Relaxed crystal structures

CrFe5N2 (C2), relaxed in PBE:
{"group": "C2", "cell": {"a": 8.044, "b": 4.649, "c": 4.34, "beta": 90.21}, "sites": [["Cr", "2a", 0, 0.33, 0], ["Fe", "4c", 0.1635, 0.8386, 0.0012], ["Fe", "2b", 0, 0.6795, 0.5], ["Fe", "4c", 0.16, 0.165, 0.4968], ["N", "4c", 0.335, 0.0019, 0.2436]]}
